Relaxed structures from a DFT study of interstitial H near the interface of Si4O5N2 on Si(001)

They can include metastable forms and reference structures, such as a clean host or a free molecule. Learned potentials proposed many of the starting structures, and made any amorphous part.

A periodic cell (H13N44O108Si308, charge +1), relaxed in HSE06:
473
Lattice="11.5491 11.5491 0 -11.5491 11.5491 0 -0.5436 -0.5228 28.8671" pbc="T T T"
O -0.629 7.292 0.165
O -0.637 18.838 0.166
O -8.247 11.317 0.344
O 0.387 11.345 0.325
O 3.284 11.305 0.335
O -11.16 11.354 0.325
Si -1.253 11.421 0.544
Si 10.298 11.416 0.525
Si -2.251 3.826 0.586
O 5.124 6.032 0.6
Si -6.607 11.248 0.639
Si 4.925 11.255 0.636
Si -2.247 15.38 0.583
O 5.15 17.579 0.614
Si 2.196 3.553 0.67
Si -6.979 7.538 0.679
Si 4.554 7.542 0.662
Si 2.19 15.114 0.669
Si -6.367 14.834 0.838
Si 5.179 14.845 0.844
Si -2.071 7.447 1.016
Si -2.076 18.998 1.008
Si 2.272 19.132 1.045
Si 2.264 7.581 1.065
Si -9.706 11.348 1.137
Si 1.836 11.348 1.149
O 5.585 8.094 1.791
Si -1.984 13.34 1.843
Si 9.564 13.332 1.835
O -5.988 8.076 1.853
Si -1.996 9.575 1.986
Si 9.555 9.576 1.979
Si -6.09 16.793 2.041
Si 1.792 17.071 2.047
Si 1.792 5.512 2.051
Si -6.066 13.007 2.145
Si 5.477 13.011 2.14
Si 5.466 16.792 2.058
Si -2.169 5.511 2.236
Si -9.707 13.372 2.248
Si 1.839 13.379 2.246
Si -2.171 17.065 2.233
Si -6.016 9.663 2.304
Si 5.538 9.666 2.287
Si 1.81 9.424 2.41
Si 1.814 20.971 2.397
Si -3.969 13.269 3.277
Si 7.579 13.266 3.272
Si -0.191 1.857 3.427
Si -4.157 5.602 3.429
Si -0.15 5.552 3.445
Si -3.936 9.649 3.406
Si 7.615 9.65 3.399
Si -0.19 13.408 3.432
Si -0.151 17.105 3.442
Si -4.163 17.152 3.419
Si 3.649 5.556 3.522
Si -0.215 9.453 3.541
Si 3.646 17.109 3.524
Si -0.211 21.002 3.531
Si -7.85 13.27 3.645
Si 3.697 13.27 3.643
Si 3.696 9.557 3.746
Si -7.862 9.564 3.753
Si -4.051 7.606 4.717
Si 7.496 7.606 4.71
Si -4.055 15.199 4.741
Si 7.496 15.195 4.743
Si -0.196 7.491 4.827
Si -0.186 11.448 4.8
Si 11.364 11.446 4.795
Si -3.967 11.483 4.83
Si 7.581 11.481 4.826
Si -0.195 19.044 4.824
Si -0.173 3.698 4.875
Si 3.699 7.509 4.885
Si -7.848 15.231 4.928
Si 3.7 15.232 4.927
Si -0.172 15.252 4.874
Si 3.696 19.062 4.886
Si -7.907 11.445 5.064
Si 3.646 11.441 5.058
Si -2.144 7.529 6.147
Si -2.145 19.079 6.141
Si -2.138 3.696 6.171
Si 1.747 3.681 6.245
Si 1.736 7.531 6.194
Si -5.91 7.554 6.193
Si 5.641 7.553 6.191
Si -5.891 11.425 6.23
Si -2.073 11.443 6.202
Si 5.659 11.425 6.228
Si 9.476 11.442 6.197
Si -5.904 15.22 6.224
Si -2.138 15.249 6.169
Si 1.747 15.231 6.246
Si 5.644 15.219 6.223
Si 1.734 19.081 6.195
Si -9.882 11.434 6.262
Si 1.672 11.431 6.26
Si -2.13 5.625 7.547
Si -2.104 9.477 7.515
Si 1.711 9.473 7.54
Si 9.444 9.477 7.512
Si -2.131 17.177 7.545
Si 1.709 21.023 7.54
Si 1.724 1.779 7.619
Si -5.901 5.625 7.558
Si 1.746 5.626 7.584
Si -5.931 9.481 7.558
Si 5.619 9.48 7.556
Si -5.923 13.315 7.599
Si -2.097 13.342 7.577
Si 1.725 13.327 7.617
Si 5.626 13.315 7.598
Si 9.453 13.339 7.577
Si -5.9 17.175 7.558
Si 1.746 17.176 7.584
Si -0.194 5.631 8.928
Si 3.699 5.633 8.918
Si -7.9 9.497 8.872
Si -4.009 9.489 8.912
Si -0.19 9.486 8.904
Si 3.651 9.496 8.871
Si 7.54 9.489 8.911
Si -7.869 13.302 8.924
Si -4.013 13.308 8.947
Si 3.68 13.302 8.923
Si 7.536 13.306 8.947
Si -0.195 17.182 8.927
Si 3.699 17.182 8.918
Si -0.192 21.035 8.904
Si -0.186 1.779 8.961
Si -4.015 5.63 8.951
Si -0.185 13.329 8.959
Si -4.015 17.18 8.951
Si -0.175 -0.161 10.312
Si -4.025 3.682 10.274
Si -0.172 3.697 10.294
Si -7.888 7.598 10.253
Si -4.017 7.583 10.28
Si -0.173 7.588 10.271
Si 3.662 7.597 10.253
Si 7.533 7.583 10.28
Si -7.889 11.381 10.284
Si -4.024 11.389 10.321
Si -0.174 11.388 10.31
Si 3.662 11.381 10.283
Si 7.525 11.388 10.321
Si -7.863 15.226 10.261
Si -4.026 15.232 10.275
Si -0.172 15.246 10.292
Si 3.686 15.226 10.259
Si -0.174 19.138 10.271
Si -2.11 3.646 11.613
Si 1.773 3.66 11.633
Si -2.085 7.609 11.624
Si 1.748 7.561 11.649
Si -5.965 7.664 11.605
Si 5.584 7.663 11.605
Si -5.949 15.235 11.624
Si -2.109 15.197 11.612
Si 1.773 15.211 11.631
Si 5.601 15.235 11.623
Si 1.748 19.112 11.649
Si -2.085 19.159 11.625
Si -9.786 11.38 11.684
Si -5.982 11.391 11.66
Si -2.091 11.396 11.68
Si 1.765 11.38 11.682
Si 5.567 11.389 11.66
Si 9.457 11.395 11.681
Si -2.064 5.617 12.833
Si -6.009 5.696 12.835
Si 5.54 5.697 12.837
Si -2.064 17.166 12.834
Si 1.76 5.59 12.957
Si -5.983 13.311 13.011
Si -2.103 13.314 13.048
Si 5.568 13.31 13.01
Si 1.758 17.14 12.955
Si -2.103 1.764 13.051
Si 1.749 1.757 13.055
Si -9.746 9.464 13.075
Si -5.932 9.526 13.106
Si -2.1 9.496 13.07
Si 1.805 9.463 13.073
Si 5.619 9.525 13.107
Si 9.45 9.496 13.072
Si 1.749 13.307 13.051
Si -4.032 5.777 14.025
Si -4.031 17.327 14.026
Si -0.21 5.442 14.239
Si -0.209 16.993 14.24
Si 3.7 5.674 14.298
Si 3.699 17.225 14.294
Si -0.182 1.712 14.433
Si -0.15 9.42 14.389
Si -4.066 13.281 14.371
Si -0.181 13.264 14.429
Si 7.483 13.277 14.374
Si -7.873 13.363 14.429
Si 3.677 13.366 14.424
Si -0.151 20.971 14.394
Si -7.835 9.461 14.519
Si 3.714 9.458 14.518
Si -3.993 9.628 14.508
Si 7.557 9.626 14.511
Si -4.22 3.865 15.273
Si -4.219 15.416 15.274
Si -0.12 7.365 15.52
Si -0.122 18.915 15.523
Si -4.02 7.545 15.572
Si 7.534 7.543 15.577
Si 3.61 3.81 15.734
Si 3.608 15.362 15.73
Si -0.266 3.619 15.822
Si -11.734 11.317 15.802
Si -0.186 11.317 15.792
Si -7.815 11.452 15.809
Si 3.738 11.453 15.801
Si -0.266 15.169 15.821
Si -7.808 7.471 15.857
Si 3.745 7.47 15.861
Si -3.934 11.542 16.046
Si 7.62 11.539 16.05
Si -2.484 3.865 16.736
Si -2.483 15.413 16.737
Si -2.065 7.081 16.756
Si -5.928 15.995 16.784
Si 5.62 15.996 16.781
Si -2.062 18.627 16.765
Si -5.766 6.797 16.933
Si 5.789 6.795 16.939
Si 1.696 6.869 16.907
Si 1.695 18.428 16.911
Si 1.702 4.37 17.048
Si -9.802 11.745 17.011
Si 1.748 11.751 16.994
H -9.822 13.245 17.005
H 1.726 13.251 16.993
Si 1.702 15.928 17.045
Si -5.975 11.516 17.309
Si 5.575 11.513 17.303
N -2.262 5.432 17.406
N -2.256 16.976 17.413
Si -1.875 11.519 17.452
Si 9.677 11.511 17.467
O -3.253 2.762 17.762
O -3.254 14.307 17.757
O 1.391 7.819 18.224
O -6.187 10.126 18.214
O 5.351 10.122 18.207
O 1.395 19.384 18.221
O -5.511 15.501 18.33
O 6.034 15.499 18.326
N -1.798 7.644 18.397
O -2.083 10.249 18.446
O 9.464 10.234 18.445
N -5.905 12.901 18.423
N 5.644 12.897 18.42
N -1.791 19.184 18.404
O -1.311 1.112 18.531
O 1.977 3.72 18.541
O -5.264 6.98 18.493
O 6.296 6.974 18.497
O -1.304 12.676 18.507
O 1.984 15.273 18.535
Si -4.651 14.15 18.591
Si 6.897 14.15 18.589
Si -1.861 6.021 18.936
Si -1.85 17.562 18.944
Si -9.704 11.506 19.347
Si 1.848 11.519 19.325
Si -2.18 8.949 19.396
Si -2.165 20.49 19.409
O -0.431 5.466 19.459
O -0.421 17.007 19.465
O -8.128 8.679 19.565
O 3.411 8.68 19.575
Si -7.123 9.954 19.553
Si 4.424 9.951 19.55
N -7.991 11.458 19.61
N 3.555 11.456 19.612
Si 1.808 8.376 19.669
Si 1.816 19.928 19.675
Si -7.012 12.881 19.786
Si 4.538 12.878 19.78
N 1.044 1.496 19.939
Si -4.419 7.076 19.871
N 1.047 13.053 19.929
Si -4.405 18.614 19.877
Si -0.68 1.318 20.029
Si 1.921 3.046 20.017
N -3.756 8.677 20.009
N 7.8 8.67 20.014
N -10.357 9.996 20.036
N 1.184 10.003 20.016
Si -0.679 12.894 20.003
Si 1.924 14.607 20.012
N -3.072 5.94 20.119
O -4.139 13.861 20.091
O 7.398 13.863 20.093
N -3.059 17.479 20.13
N -8.072 14.079 20.569
N 3.48 14.082 20.561
O 1.338 7.125 20.688
O -1.182 9.046 20.738
O 1.361 18.663 20.674
O -1.171 20.58 20.741
Si 0.438 5.711 20.805
O -6.141 9.717 20.816
O 5.408 9.713 20.809
O -3.992 11.248 20.836
O 7.549 11.247 20.819
Si 0.449 17.268 20.812
O -1.403 2.485 20.902
H 6.148 6.839 20.928
H -5.408 6.852 20.93
O 10.619 11.541 20.906
O -0.946 11.566 20.881
O -1.395 14.054 20.887
O 1.324 4.314 20.958
O 1.33 15.86 20.96
Si -4.541 9.747 21.074
Si 7.011 9.743 21.068
Si -0.112 10.22 21.108
Si -4.504 12.743 21.226
Si 7.041 12.738 21.223
Si -0.092 21.74 21.166
N -6.182 12.725 21.333
N 5.361 12.718 21.333
Si -2.549 5.643 21.717
Si -2.521 17.203 21.731
N -0.808 5.867 22.028
N -0.79 17.438 22.034
H -8.644 12.067 22.081
H 2.891 12.093 22.085
Si -7.672 13.162 22.067
Si 3.878 13.178 22.056
O -2.915 4.153 22.212
O -2.886 15.71 22.235
Si -2.301 2.663 22.261
Si -2.286 14.218 22.254
O -3.555 13.22 22.445
O 7.979 13.211 22.448
O -3.451 6.679 22.576
O -4.237 9.254 22.603
O 7.304 9.264 22.602
O 0.544 10.421 22.624
O -3.443 18.241 22.568
O -11.001 10.36 22.659
Si -4.324 7.807 23.322
Si 7.233 7.814 23.315
O -5.906 7.417 23.39
O 5.646 7.412 23.36
O -1.401 2.437 23.576
O -7.594 13.585 23.642
O 3.951 13.605 23.633
O -1.361 13.939 23.551
H 1.381 4.904 23.675
Si -0.624 6.109 23.715
H 1.341 16.398 23.699
Si -0.594 17.726 23.725
H 0.868 8.834 23.929
O -0.819 7.718 24.065
Si -10.543 10.883 24.149
Si 1.023 10.982 24.08
O -0.771 19.306 24.083
N 0.843 5.468 24.319
O 3.239 8.009 24.325
O -8.32 8.08 24.35
N 0.847 17.019 24.324
H -4.479 4.374 24.361
O -9.042 11.488 24.36
O 2.51 11.509 24.378
H -4.46 15.918 24.359
O -1.916 5.506 24.48
O -1.905 17.097 24.465
O 0.038 0.538 24.61
Si -6.844 7.506 24.706
Si 4.746 7.474 24.693
O 0.035 12.063 24.691
N 0.906 9.312 24.838
Si -1.074 1.649 24.944
N -3.702 7.757 24.928
Si -7.962 12.579 24.907
Si 3.605 12.626 24.914
N -3.748 19.298 24.93
Si -1.082 13.22 24.96
N 0.879 21.03 25.122
N -4.446 4.954 25.186
N -4.425 16.491 25.189
Si -3.177 6.084 25.328
Si -3.167 17.644 25.324
O -6.944 6.025 25.394
O 4.627 6.004 25.384
Si -0.743 8.69 25.352
O -6.636 11.798 25.417
O 4.909 11.819 25.414
Si -0.643 20.306 25.357
O -1.706 9.943 25.496
O 9.777 9.901 25.47
Si 2.262 8.396 25.553
Si -9.355 8.497 25.551
O -2.348 12.464 25.619
O 9.204 12.453 25.614
N -6.174 8.611 25.841
N 5.341 8.623 25.825
O -0.552 2.755 25.991
Si 1.339 5.499 25.975
Si -4.5 8.826 26.05
Si 7.031 8.832 26.049
N -4.274 10.546 26.039
N 7.255 10.551 26.047
O -0.552 14.324 25.989
Si 1.342 17.102 25.974
O -8.497 13.486 26.134
O 3.044 13.521 26.129
Si -5.816 5.148 26.191
O 1.831 7.027 26.249
Si -5.795 16.672 26.191
O 1.815 18.624 26.231
Si -2.664 11.029 26.292
Si 8.89 11.007 26.271
O 2.477 4.438 26.38
O 2.471 16.023 26.4
O 2.899 9.399 26.608
O -0.608 7.896 26.724
O -8.591 9.376 26.657
Si -5.633 11.458 26.662
Si 5.914 11.469 26.663
O -0.648 19.46 26.727
N -6.445 15.209 26.81
N 5.096 15.23 26.816
N -2.667 6.182 26.942
N -2.68 17.73 26.945
N -0.006 5.229 27.003
Si -8.138 14.816 27.021
Si 3.401 14.853 27.03
N -0.007 16.802 27.007
Si -7.105 9.096 27.191
Si 4.408 9.116 27.173
O -5.075 12.834 27.307
O 6.452 12.846 27.316
Si -0.41 3.584 27.36
O -5.236 6.035 27.432
Si -1.081 6.487 27.443
Si -0.404 15.167 27.36
O -5.251 17.571 27.438
Si -1.089 18.066 27.432
O -4.086 8.383 27.56
O 7.412 8.377 27.563
N -6.457 10.532 27.892
N 5.051 10.544 27.873
O -2.33 11.019 27.872
O 9.21 11.011 27.862
Si -5.476 14.284 27.949
Si -3.911 6.803 27.962
Si 6.064 14.301 27.954
Si -3.922 18.348 27.958
O 0.709 2.829 28.226
O -7.188 7.89 28.243
O 4.27 7.897 28.201
O 0.712 14.392 28.217
O -1.679 3.593 28.321
O -1.676 15.136 28.316
O -4.124 3.42 28.505
O -4.123 14.96 28.508
H 1.208 7.287 28.571
H 1.215 18.838 28.552
N -8.366 14.532 28.732
N 3.181 14.545 28.738

A periodic cell (H13N44O108Si308, net moment 1 μB), relaxed in HSE06:
473
Lattice="11.5491 11.5491 0 -11.5491 11.5491 0 -0.5436 -0.5228 28.8671" pbc="T T T"
O -0.636 7.28 0.16
O -0.634 18.83 0.162
O -8.249 11.317 0.349
O 3.3 11.317 0.35
O -11.16 11.352 0.331
O 0.39 11.351 0.331
Si -1.251 11.416 0.524
Si 10.297 11.417 0.524
Si -2.25 3.828 0.576
O 5.149 6.028 0.617
Si -6.608 11.246 0.636
Si 4.942 11.247 0.637
Si -2.248 15.378 0.577
O 5.15 17.578 0.617
Si 2.195 3.563 0.666
Si -6.976 7.537 0.68
Si 4.573 7.537 0.68
Si 2.194 15.113 0.665
Si -6.369 14.837 0.835
Si 5.18 14.838 0.832
Si -2.076 7.444 1
Si 2.274 7.583 1.045
Si -2.074 18.993 1.001
Si 2.274 19.132 1.044
Si 1.843 11.35 1.142
Si -9.706 11.35 1.141
Si -1.984 13.335 1.833
Si 9.564 13.335 1.833
O -5.993 8.073 1.862
O 5.555 8.073 1.863
Si 1.796 5.521 2.047
Si -1.994 9.572 1.974
Si 9.556 9.572 1.975
Si 1.796 17.071 2.046
Si -6.067 13.007 2.141
Si 5.482 13.009 2.14
Si -6.083 16.784 2.056
Si 5.467 16.784 2.055
Si -2.168 5.512 2.228
Si -9.707 13.378 2.245
Si 1.842 13.379 2.245
Si -2.169 17.062 2.23
Si -6.015 9.663 2.303
Si 5.534 9.663 2.304
Si 1.816 9.422 2.399
Si 1.816 20.971 2.398
Si -3.968 13.268 3.271
Si 7.581 13.268 3.271
Si -0.191 1.859 3.425
Si -4.155 5.599 3.425
Si -0.149 5.555 3.438
Si -3.931 9.649 3.399
Si 7.618 9.648 3.4
Si -0.191 13.408 3.425
Si -4.155 17.148 3.426
Si -0.149 17.105 3.439
Si 3.648 5.559 3.524
Si -0.212 9.451 3.529
Si 3.648 17.108 3.523
Si -0.211 21.001 3.529
Si -7.849 13.272 3.642
Si 3.7 13.272 3.641
Si -7.861 9.565 3.753
Si 3.689 9.565 3.754
Si -4.05 7.606 4.712
Si 7.499 7.606 4.712
Si -4.051 15.195 4.743
Si 7.498 15.195 4.743
Si -0.194 7.494 4.822
Si -0.185 11.447 4.792
Si 11.364 11.447 4.793
Si -3.966 11.482 4.825
Si 7.582 11.482 4.825
Si -0.194 19.043 4.823
Si -0.171 3.701 4.871
Si 3.698 7.513 4.886
Si -7.848 15.232 4.927
Si 3.701 15.232 4.927
Si -0.171 15.251 4.871
Si 3.698 19.062 4.885
Si -7.907 11.447 5.062
Si 3.642 11.448 5.062
Si -2.143 7.529 6.143
Si -2.143 19.079 6.143
Si -2.135 3.697 6.17
Si 1.747 3.682 6.244
Si 1.735 7.532 6.194
Si -5.907 7.554 6.191
Si 5.642 7.554 6.191
Si -5.89 11.425 6.227
Si -2.072 11.443 6.197
Si 5.659 11.425 6.227
Si 9.477 11.443 6.197
Si -5.903 15.22 6.223
Si -2.135 15.247 6.17
Si 1.747 15.231 6.244
Si 5.646 15.22 6.223
Si 1.735 19.081 6.194
Si -9.882 11.434 6.261
Si 1.667 11.434 6.26
Si -2.129 5.627 7.545
Si -2.104 9.478 7.512
Si 1.71 9.474 7.539
Si 9.445 9.478 7.513
Si -2.13 17.176 7.545
Si 1.71 21.023 7.539
Si 1.723 1.78 7.618
Si -5.9 5.626 7.557
Si 1.746 5.627 7.584
Si -5.93 9.481 7.556
Si 5.619 9.481 7.556
Si -5.922 13.315 7.598
Si -2.096 13.34 7.576
Si 1.723 13.329 7.618
Si 5.627 13.314 7.598
Si 9.454 13.34 7.576
Si -5.9 17.175 7.557
Si 1.746 17.176 7.583
Si -0.194 5.633 8.927
Si 3.699 5.633 8.918
Si -7.899 9.497 8.871
Si -4.009 9.49 8.911
Si -0.191 9.487 8.904
Si 3.65 9.497 8.871
Si 7.54 9.49 8.911
Si -7.869 13.302 8.923
Si -4.013 13.308 8.947
Si 3.68 13.301 8.923
Si 7.536 13.307 8.946
Si -0.194 17.182 8.927
Si 3.699 17.182 8.918
Si -0.191 21.036 8.904
Si -0.186 1.78 8.961
Si -4.015 5.631 8.951
Si -0.186 13.329 8.961
Si -4.015 17.18 8.951
Si -0.174 -0.161 10.312
Si -4.025 3.682 10.275
Si -0.172 3.698 10.294
Si -7.888 7.598 10.253
Si -4.016 7.583 10.28
Si -0.173 7.589 10.271
Si 3.661 7.598 10.253
Si 7.533 7.583 10.28
Si -7.888 11.381 10.285
Si -4.023 11.389 10.322
Si -0.174 11.388 10.312
Si 3.661 11.381 10.284
Si 7.526 11.389 10.322
Si -7.863 15.227 10.26
Si -4.026 15.232 10.275
Si -0.173 15.247 10.293
Si 3.686 15.226 10.26
Si -0.173 19.138 10.271
Si -2.109 3.647 11.613
Si 1.773 3.661 11.633
Si -2.085 7.61 11.625
Si -5.966 7.664 11.605
Si 5.583 7.664 11.606
Si -5.949 15.235 11.625
Si -2.11 15.196 11.613
Si 1.773 15.211 11.632
Si 5.6 15.235 11.624
Si -2.085 19.16 11.626
Si 1.748 7.563 11.65
Si -9.785 11.38 11.685
Si -5.982 11.39 11.661
Si -2.092 11.396 11.682
Si 1.764 11.38 11.684
Si 5.567 11.39 11.661
Si 9.458 11.396 11.682
Si 1.748 19.112 11.65
Si -2.064 5.617 12.834
Si -6.009 5.696 12.837
Si 5.54 5.697 12.838
Si -2.064 17.166 12.834
Si 1.759 5.591 12.957
Si -5.983 13.311 13.013
Si 5.566 13.311 13.013
Si 1.759 17.14 12.956
Si -2.102 1.765 13.05
Si 1.748 1.758 13.054
Si -9.746 9.464 13.076
Si -5.932 9.525 13.109
Si -2.1 9.496 13.073
Si 1.803 9.463 13.076
Si 5.617 9.525 13.109
Si 9.449 9.496 13.073
Si -2.103 13.314 13.051
Si 1.747 13.308 13.053
Si -4.031 5.778 14.026
Si -4.031 17.327 14.027
Si -0.21 5.443 14.241
Si -0.209 16.992 14.241
Si 3.698 5.676 14.299
Si 3.699 17.224 14.297
Si -0.182 1.713 14.434
Si -0.151 9.421 14.394
Si -4.066 13.279 14.374
Si -0.182 13.262 14.433
Si 7.484 13.279 14.374
Si -7.874 13.365 14.429
Si 3.674 13.366 14.427
Si -0.151 20.971 14.395
Si -7.836 9.46 14.521
Si 3.713 9.46 14.522
Si -3.993 9.628 14.511
Si 7.557 9.628 14.511
Si -4.219 3.866 15.274
Si -4.219 15.416 15.274
Si -0.123 7.364 15.523
Si -0.121 18.913 15.523
Si -4.016 7.544 15.575
Si 7.534 7.544 15.576
Si 3.607 3.813 15.735
Si 3.607 15.362 15.734
Si -0.266 3.62 15.824
Si -11.734 11.318 15.801
Si -0.186 11.317 15.801
Si -7.817 11.452 15.808
Si 3.73 11.455 15.806
Si -0.266 15.168 15.824
Si -7.806 7.47 15.861
Si 3.741 7.471 15.864
Si -3.932 11.541 16.052
Si 7.619 11.542 16.05
Si -2.485 3.864 16.74
Si -2.485 15.412 16.739
Si -2.064 7.078 16.765
Si -5.928 15.997 16.783
Si 5.621 15.996 16.782
Si -2.061 18.626 16.766
Si -5.761 6.796 16.938
Si 5.788 6.797 16.938
Si 1.692 6.877 16.916
Si 1.695 18.426 16.915
Si -9.803 11.742 17.013
Si 1.744 11.741 17.013
H -9.824 13.242 17.004
H 1.723 13.241 17.006
Si 1.701 4.374 17.053
Si 1.701 15.923 17.053
Si -5.977 11.516 17.308
Si 5.572 11.519 17.301
N -2.258 5.428 17.411
N -2.258 16.976 17.411
Si -1.872 11.514 17.467
Si 9.678 11.513 17.468
O -3.256 2.758 17.758
O -3.256 14.306 17.756
O 1.381 7.834 18.222
O -6.193 10.122 18.206
O 5.354 10.123 18.193
O 1.393 19.385 18.221
O -5.512 15.5 18.326
O 6.036 15.499 18.326
N -1.793 7.638 18.401
O -2.084 10.235 18.442
O 9.472 10.232 18.441
N -5.909 12.9 18.421
N 5.641 12.899 18.42
N -1.787 19.184 18.401
O -1.31 1.113 18.531
O 1.978 3.714 18.539
O -5.252 6.977 18.492
O 6.299 6.978 18.492
O -1.309 12.664 18.527
O 1.979 15.263 18.539
Si -4.654 14.148 18.591
Si 6.895 14.148 18.591
Si -1.854 6.016 18.945
Si -1.852 17.562 18.945
Si -9.705 11.504 19.349
Si 1.843 11.503 19.35
Si -2.167 8.943 19.409
Si -2.16 20.49 19.409
O -0.424 5.46 19.462
O 3.417 8.675 19.538
Si 4.425 9.949 19.537
Si -7.123 9.95 19.549
O -0.423 17.005 19.463
O -8.129 8.675 19.562
N -7.992 11.454 19.606
N 3.557 11.453 19.602
Si 1.812 8.377 19.675
Si 1.814 19.925 19.677
Si -7.014 12.878 19.786
Si 4.535 12.876 19.785
N 1.043 1.493 19.938
Si -4.409 7.071 19.877
N 1.044 13.042 19.938
Si -4.406 18.62 19.876
Si -0.68 1.318 20.032
Si 1.918 3.046 20.019
N -3.751 8.675 20.011
N 7.806 8.672 20.009
N -10.357 9.993 20.038
N 1.189 9.994 20.04
Si -0.681 12.869 20.029
Si 1.919 14.595 20.019
N -3.064 5.937 20.125
O -4.146 13.861 20.091
O 7.401 13.861 20.092
N -3.063 17.484 20.125
N -8.073 14.076 20.567
N 3.478 14.075 20.565
O 1.359 7.109 20.671
O -1.173 9.03 20.74
O 1.358 18.658 20.671
O -1.167 20.578 20.74
Si 0.443 5.714 20.814
O -6.139 9.715 20.807
O 5.418 9.709 20.787
O -3.996 11.249 20.824
O 7.556 11.248 20.825
Si 0.443 17.262 20.814
O -1.402 2.483 20.903
H -5.411 6.847 20.922
H 6.141 6.849 20.922
O -0.935 11.539 20.897
O 10.619 11.537 20.903
O -1.401 14.034 20.901
O 1.32 4.305 20.959
O 1.322 15.853 20.96
Si -4.538 9.745 21.072
Si 7.015 9.743 21.066
Si -0.097 10.192 21.169
Si -4.507 12.74 21.226
Si 7.042 12.739 21.227
Si -0.091 21.739 21.169
N -6.186 12.72 21.332
N 5.362 12.715 21.332
Si -2.535 5.655 21.731
Si -2.535 17.203 21.731
N -0.799 5.887 22.03
N -0.8 17.437 22.03
H -8.647 12.069 22.081
H 2.897 12.071 22.079
Si -7.673 13.162 22.067
Si 3.875 13.162 22.066
O -2.907 4.16 22.213
O -2.906 15.708 22.214
Si -2.299 2.67 22.264
H 3.207 9.569 22.267
Si -2.296 14.219 22.264
O -3.566 13.218 22.448
O 7.98 13.218 22.448
O -3.465 6.689 22.561
O -4.245 9.261 22.601
O 7.297 9.258 22.597
O -3.467 18.237 22.56
O -10.999 10.362 22.66
O 0.529 10.368 22.666
Si -4.333 7.812 23.32
Si 7.212 7.81 23.318
O -5.919 7.429 23.375
O 5.626 7.425 23.378
O -1.395 2.436 23.574
O -7.596 13.589 23.64
O 3.953 13.588 23.639
O -1.393 13.983 23.573
H 1.265 4.758 23.726
Si -0.597 6.171 23.722
H 1.253 16.292 23.729
Si -0.596 17.72 23.722
O -0.76 7.751 24.084
O -0.757 19.299 24.087
Si -10.542 10.886 24.153
Si 1.002 10.886 24.157
H -4.477 4.378 24.348
N 0.847 5.464 24.315
O -8.323 8.084 24.348
N 0.847 17.01 24.312
O 3.224 8.068 24.362
O -9.043 11.495 24.364
O 2.501 11.497 24.367
H -4.473 15.923 24.353
O -1.914 17.094 24.45
O -1.914 5.544 24.451
O 0.04 0.54 24.61
O 0.039 12.09 24.622
Si -6.843 7.51 24.7
Si 4.707 7.503 24.708
Si -1.068 1.656 24.946
N -3.73 7.751 24.923
Si -7.967 12.591 24.912
Si 3.58 12.591 24.912
Si -1.07 13.207 24.949
N -3.732 19.3 24.922
N 0.88 9.48 25.124
N 0.88 21.032 25.123
N -4.441 4.953 25.176
N -4.437 16.5 25.18
Si -3.172 6.093 25.316
Si -3.17 17.643 25.316
O -6.941 6.027 25.383
O 4.612 6.021 25.39
Si -0.644 8.754 25.357
O -6.644 11.81 25.426
O 4.902 11.809 25.426
Si -0.641 20.305 25.359
Si -9.356 8.494 25.549
O -1.765 9.906 25.469
O 9.784 9.904 25.47
Si 2.19 8.49 25.559
O -2.341 12.461 25.619
O 9.211 12.459 25.618
N -6.18 8.617 25.837
N 5.369 8.617 25.839
O -0.54 2.762 25.987
Si 1.339 5.541 25.968
Si -4.499 8.832 26.044
Si 7.05 8.832 26.044
N -4.284 10.553 26.043
N 7.265 10.553 26.042
O -0.545 14.317 25.988
Si 1.34 17.091 25.964
O -8.506 13.509 26.129
O 3.043 13.51 26.129
Si -5.811 5.146 26.177
O 1.799 7.066 26.229
Si -5.806 16.691 26.183
O 1.804 18.617 26.216
Si -2.654 11.012 26.269
Si 8.895 11.012 26.269
O 2.471 4.466 26.393
O 2.471 16.016 26.391
O -0.655 7.906 26.726
O -8.598 9.363 26.667
O 2.95 9.363 26.671
Si -5.633 11.463 26.663
Si 5.916 11.464 26.662
O -0.649 19.459 26.73
N -6.451 15.225 26.809
N 5.096 15.228 26.806
N -2.679 6.165 26.938
N -2.675 17.719 26.937
N -0.007 5.242 27.006
Si -8.146 14.841 27.017
Si 3.402 14.842 27.016
N -0.003 16.795 27.006
Si -7.105 9.095 27.189
Si 4.445 9.096 27.191
O -5.087 12.843 27.313
O 6.46 12.846 27.309
Si -0.405 3.604 27.352
O -5.248 6.029 27.428
Si -1.09 6.505 27.425
Si -0.405 15.157 27.353
O -5.244 17.575 27.433
Si -1.086 18.058 27.426
O -4.099 8.378 27.556
O 7.451 8.379 27.556
Si -3.917 6.797 27.946
N -6.464 10.535 27.892
N 5.086 10.536 27.893
O -2.33 11.014 27.861
O 9.217 11.014 27.862
Si -5.482 14.296 27.944
Si 6.066 14.3 27.94
Si -3.914 18.347 27.947
O 0.707 2.84 28.227
O -7.181 7.895 28.25
O 0.706 14.39 28.225
O -1.68 3.578 28.309
O 4.369 7.894 28.251
O -1.678 15.135 28.312
O -4.13 3.42 28.509
O -4.128 14.968 28.51
H 1.212 7.29 28.555
H 1.216 18.838 28.552
N -8.367 14.543 28.732
N 3.181 14.545 28.731
